Relaxed surfaces of Ga2GeTe (I-42d)

Miller indices refer to the conventional cell with roughly a = 6.0 Å, c = 12.1 Å. A slab's termination, or an adsorbate's site, needn't be the most stable one. Unless it was free, the lattice is the bulk crystal's, which may come from another functional.

A (110) slab with H added as an adsorbate (8 Ga, 4 Ge, 1 H and 4 Te atoms), relaxed in RPBE with the first 8 atoms held:
17
Lattice="7.5086 0 0 -2.516 7.0745 0 0 0 21.1344" pbc="T T F"
Ge 2.672 3.551 5.61
Te 7.398 0.013 5.957
Ga 0.492 2.632 6.502
Ga 2.455 5.851 6.649
Ga 3.544 2.567 7.829
Ge 3.604 0.081 8.269
Te 6.149 3.618 8.293
Ga -1.332 6.453 8.339
Ge 7.321 0.091 10.344
Te 2.456 3.607 10.315
Ga 2.383 6.443 10.323
Ga -0.131 2.571 10.629
Ga -1.241 6.065 12.002
Ge 6.123 3.661 12.54
Ga 3.741 2.731 12.682
Te 1.156 6.999 12.765
H -0.556 3.319 13.827

A (110) slab with H added as an adsorbate (8 Ga, 4 Ge, 1 H and 4 Te atoms, net moment 1 μB), relaxed in RPBE with the first 8 atoms held:
17
Lattice="7.5086 0 0 -2.516 7.0745 0 0 0 21.1344" pbc="T T F"
Ge 2.672 3.551 5.61
Te 7.398 0.013 5.957
Ga 0.492 2.632 6.502
Ga 2.455 5.851 6.649
Ga 3.544 2.567 7.829
Ge 3.604 0.081 8.269
Te 6.149 3.618 8.293
Ga -1.332 6.453 8.339
Te 2.438 3.606 10.327
Ga 2.391 6.447 10.321
Ge 7.335 0.092 10.355
Ga -0.135 2.586 10.672
Ga -1.228 6.041 12.025
Ge 6.084 3.623 12.573
Ga 3.723 2.726 12.665
Te 1.194 7.044 12.734
H 2.729 3.154 13.812

A (110) slab with H added as an adsorbate (8 Ga, 4 Ge, 1 H and 4 Te atoms, net moment 1 μB), relaxed in RPBE with the first 8 atoms held:
17
Lattice="7.5086 0 0 -2.516 7.0745 0 0 0 21.1344" pbc="T T F"
Ge 2.672 3.551 5.61
Te 7.398 0.013 5.957
Ga 0.492 2.632 6.502
Ga 2.455 5.851 6.649
Ga 3.544 2.567 7.829
Ge 3.604 0.081 8.269
Te 6.149 3.618 8.293
Ga -1.332 6.453 8.339
Te 2.352 3.632 10.312
Ga 2.432 6.491 10.306
Ge 4.882 7.066 10.391
Ga -0.218 2.491 10.684
Ga 4.152 2.625 12.107
Ga -1.497 6.401 12.533
Ge -1.24 3.836 12.579
Te 3.714 0.058 12.712
H -2.041 6.937 13.916

A (110) slab with H added as an adsorbate (8 Ga, 4 Ge, 1 H and 4 Te atoms, net moment 0.8 μB), relaxed in RPBE with the first 8 atoms held:
17
Lattice="7.5086 0 0 -2.516 7.0745 0 0 0 21.1344" pbc="T T F"
Ge 2.672 3.551 5.61
Te 7.398 0.013 5.957
Ga 0.492 2.632 6.502
Ga 2.455 5.851 6.649
Ga 3.544 2.567 7.829
Ge 3.604 0.081 8.269
Te 6.149 3.618 8.293
Ga -1.332 6.453 8.339
Te 2.481 3.686 10.239
Ge 7.438 0.128 10.387
Ga 2.414 6.838 10.391
H 4.937 1.65 10.468
Ga -0.016 2.657 10.774
Ga 4.256 2.402 11.819
Ga -1.148 6.003 12.031
Ge -1.265 3.626 12.787
Te 1.184 7.03 12.9

A (110) slab (8 Ga, 4 Ge and 4 Te atoms), relaxed in RPBE with the first 8 atoms held:
16
Lattice="7.5086 0 0 -2.516 7.0745 0 0 0 21.1344" pbc="T T F"
Ge 2.672 3.551 5.61
Te 7.398 0.013 5.957
Ga 0.492 2.632 6.502
Ga 2.455 5.851 6.649
Ga 3.544 2.567 7.829
Ge 3.604 0.081 8.269
Te 6.149 3.618 8.293
Ga -1.332 6.453 8.339
Te 2.384 3.606 10.332
Ga 2.42 6.439 10.292
Ge 7.353 0.066 10.371
Ga -0.23 2.553 10.813
Ga -1.3 5.848 11.995
Ga 4.222 2.636 12.139
Te 3.636 0.01 12.672
Ge -1.101 3.545 13.036
